Relaxed structures: P-3m1 Ta2C(0001) on P-31m Ta2N(0001)

3 cells of Ta2C(0001) on 1 of Ta2N(0001), with [1-100] along [11-20]; the film is strained by −1.8% and −1.8% in the plane and +1.3% along its normal. The learned potential PET-MAD placed the film on the substrate, for up to three pairs of terminations. DFT then relaxed up to 6 Å on each side of the interface, with the rest of the substrate held and the rest of the film rigid, and the same atoms of each slab alone.

The interface (9 C, 9 N and 36 Ta atoms), relaxed in r2SCAN+rVV10:
54
Lattice="5.2791 0 0 -2.6396 4.5719 0 0 0 43.2" pbc="T T F"
N 2.641 1.526 7.534
N 0.004 3.047 7.531
Ta 1.799 0.001 8.48
Ta -0.899 1.562 8.481
Ta 1.743 3.018 8.479
N 0.003 0.003 9.712
Ta 0.882 1.527 10.898
Ta 3.521 3.045 10.894
Ta 0.879 4.571 10.895
N 2.64 1.526 12.135
N 0 3.049 12.135
Ta 1.76 0 13.388
Ta -0.88 1.524 13.388
Ta 1.76 3.048 13.388
N 0 0 14.601
Ta 0.883 1.524 15.81
Ta -1.754 3.045 15.809
Ta 0.886 4.57 15.809
N 2.644 1.525 17.056
N 0.004 3.045 17.056
Ta -0.877 1.522 18.3
Ta 1.762 3.045 18.303
Ta -0.878 4.57 18.295
N 0.021 0.003 19.484
Ta 3.517 0.015 20.712
Ta 0.959 1.544 20.714
Ta -1.676 3.041 20.713
Ta 0.542 0.013 23.129
Ta 3.174 1.535 23.143
Ta 0.536 3.065 23.142
C 2.272 0.012 24.423
C -0.363 1.536 24.419
C 2.275 3.059 24.42
Ta 4.026 0.01 25.678
Ta 1.386 1.534 25.684
Ta -1.254 3.058 25.682
Ta 0.524 0.012 28.124
Ta 3.164 1.536 28.124
Ta 0.524 3.06 28.124
C 2.285 0.012 29.399
C -0.354 1.536 29.399
C 2.285 3.06 29.399
Ta 4.046 0.013 30.674
Ta 1.406 1.537 30.674
Ta -1.234 3.061 30.674
Ta 0.526 0.013 33.103
Ta 3.166 1.537 33.103
Ta 0.526 3.061 33.103
C 2.287 0.013 34.383
C -0.352 1.537 34.383
C 2.287 3.061 34.383
Ta 4.047 0.013 35.674
Ta 1.408 1.536 35.674
Ta -1.232 3.061 35.674

The strained slab of P-3m1 Ta2C(0001) alone (9 C and 18 Ta atoms), relaxed in r2SCAN+rVV10:
27
Lattice="5.2791 0 0 -2.6396 4.5719 0 0 0 25.6" pbc="T T F"
Ta 0.587 0.002 6.56
Ta 3.227 1.526 6.56
Ta 0.587 3.05 6.56
C 2.347 0.003 7.803
C -0.292 1.527 7.803
C 2.347 3.051 7.803
Ta 4.107 0.003 9.057
Ta 1.467 1.526 9.057
Ta -1.172 3.05 9.057
Ta 0.591 0.011 11.524
Ta 3.231 1.534 11.524
Ta 0.591 3.058 11.524
C 2.352 0.011 12.8
C -0.287 1.534 12.8
C 2.352 3.058 12.8
Ta 4.113 0.011 14.075
Ta 1.473 1.535 14.075
Ta -1.167 3.059 14.075
Ta 0.593 0.012 16.504
Ta 3.233 1.536 16.504
Ta 0.593 3.06 16.504
C 2.354 0.012 17.784
C -0.285 1.536 17.784
C 2.354 3.06 17.784
Ta 4.114 0.011 19.075
Ta 1.475 1.535 19.075
Ta -1.165 3.059 19.075

The interface (9 C, 9 N and 36 Ta atoms), relaxed in r2SCAN+rVV10:
54
Lattice="5.2791 0 0 -2.6396 4.5719 0 0 0 43.2" pbc="T T F"
N 2.642 1.527 7.493
Ta 1.798 0.024 8.458
Ta 4.363 1.557 8.463
Ta 1.758 3.008 8.454
N 0.003 0.004 9.666
Ta 3.515 0 10.841
Ta 0.887 1.527 10.847
Ta 3.519 3.042 10.84
N 2.642 1.526 12.091
N -0.001 3.049 12.087
Ta 1.76 0 13.338
Ta -0.88 1.524 13.338
Ta 1.76 3.048 13.338
N 0 0 14.55
Ta 3.519 0 15.763
Ta 0.88 1.524 15.763
Ta -1.76 3.048 15.763
N 2.643 1.524 17.01
N 0 3.049 17.006
Ta -0.873 1.533 18.258
Ta 1.756 3.054 18.251
Ta -0.875 4.569 18.256
N 2.64 4.569 19.454
Ta 0.879 1.508 20.693
Ta 3.516 3.035 20.678
Ta 0.876 4.564 20.679
N -0.005 3.044 21.838
Ta -0.875 1.538 23.159
Ta 1.735 3.055 23.159
Ta -0.879 4.555 23.154
C 5.275 0.002 24.431
C 2.634 1.525 24.431
C -0.005 3.048 24.509
Ta 3.522 0.012 25.716
Ta 0.882 1.515 25.714
Ta 3.504 3.051 25.714
Ta 1.754 0 28.152
Ta 4.394 1.524 28.152
Ta 1.754 3.048 28.152
C 5.275 0.001 29.427
C 2.635 1.525 29.427
C -0.005 3.049 29.427
Ta 3.516 0.001 30.703
Ta 0.876 1.525 30.703
Ta 3.516 3.049 30.703
Ta 1.756 0.001 33.132
Ta 4.396 1.525 33.132
Ta 1.756 3.049 33.132
C 5.277 0.002 34.411
C 2.637 1.526 34.411
C -0.003 3.05 34.411
Ta 3.517 0.003 35.703
Ta 0.877 1.527 35.703
Ta 3.517 3.051 35.703

The interface (9 C, 9 N and 36 Ta atoms), relaxed in r2SCAN+rVV10:
54
Lattice="5.2791 0 0 -2.6396 4.5719 0 0 0 40.32" pbc="T T F"
Ta 1.82 0.002 6.517
Ta -0.909 1.582 6.52
Ta 1.73 3.003 6.516
N 0.001 0.003 7.667
Ta 0.879 1.52 8.871
Ta -1.76 3.051 8.869
Ta 0.886 4.571 8.87
N 2.641 1.526 10.109
N 0.001 3.049 10.108
Ta 1.76 0 11.354
Ta -0.88 1.524 11.354
Ta 1.76 3.048 11.354
N 0 0 12.567
Ta 3.519 0 13.78
Ta 0.88 1.524 13.78
Ta -1.76 3.048 13.78
N 2.639 1.523 15.031
N -0.001 3.048 15.031
Ta 1.756 0.001 16.273
Ta -0.878 1.522 16.273
Ta 1.76 3.05 16.276
N -0.001 0.001 17.482
Ta 3.511 0.002 18.689
Ta 0.885 1.535 18.685
Ta -1.756 3.043 18.689
N 2.64 1.527 19.922
N 0 3.052 19.922
Ta 1.791 0.009 21.285
Ta -0.891 1.558 21.285
Ta 1.747 3.03 21.285
C 0.001 0.007 22.538
C 2.642 1.53 22.64
C 0 3.056 22.64
Ta 3.531 0.007 23.863
Ta 0.876 1.523 23.861
Ta -1.764 3.065 23.863
Ta 1.761 0.007 26.296
Ta -0.879 1.531 26.296
Ta 1.761 3.055 26.296
C 0.002 0.008 27.571
C 2.641 1.532 27.571
C 0.002 3.056 27.571
Ta 3.522 0.008 28.846
Ta 0.883 1.532 28.846
Ta -1.757 3.056 28.846
Ta 1.763 0.008 31.275
Ta -0.877 1.532 31.275
Ta 1.763 3.056 31.275
C 0.004 0.009 32.555
C 2.644 1.533 32.555
C 0.004 3.057 32.555
Ta 3.523 0.01 33.847
Ta 0.884 1.534 33.847
Ta -1.756 3.058 33.847
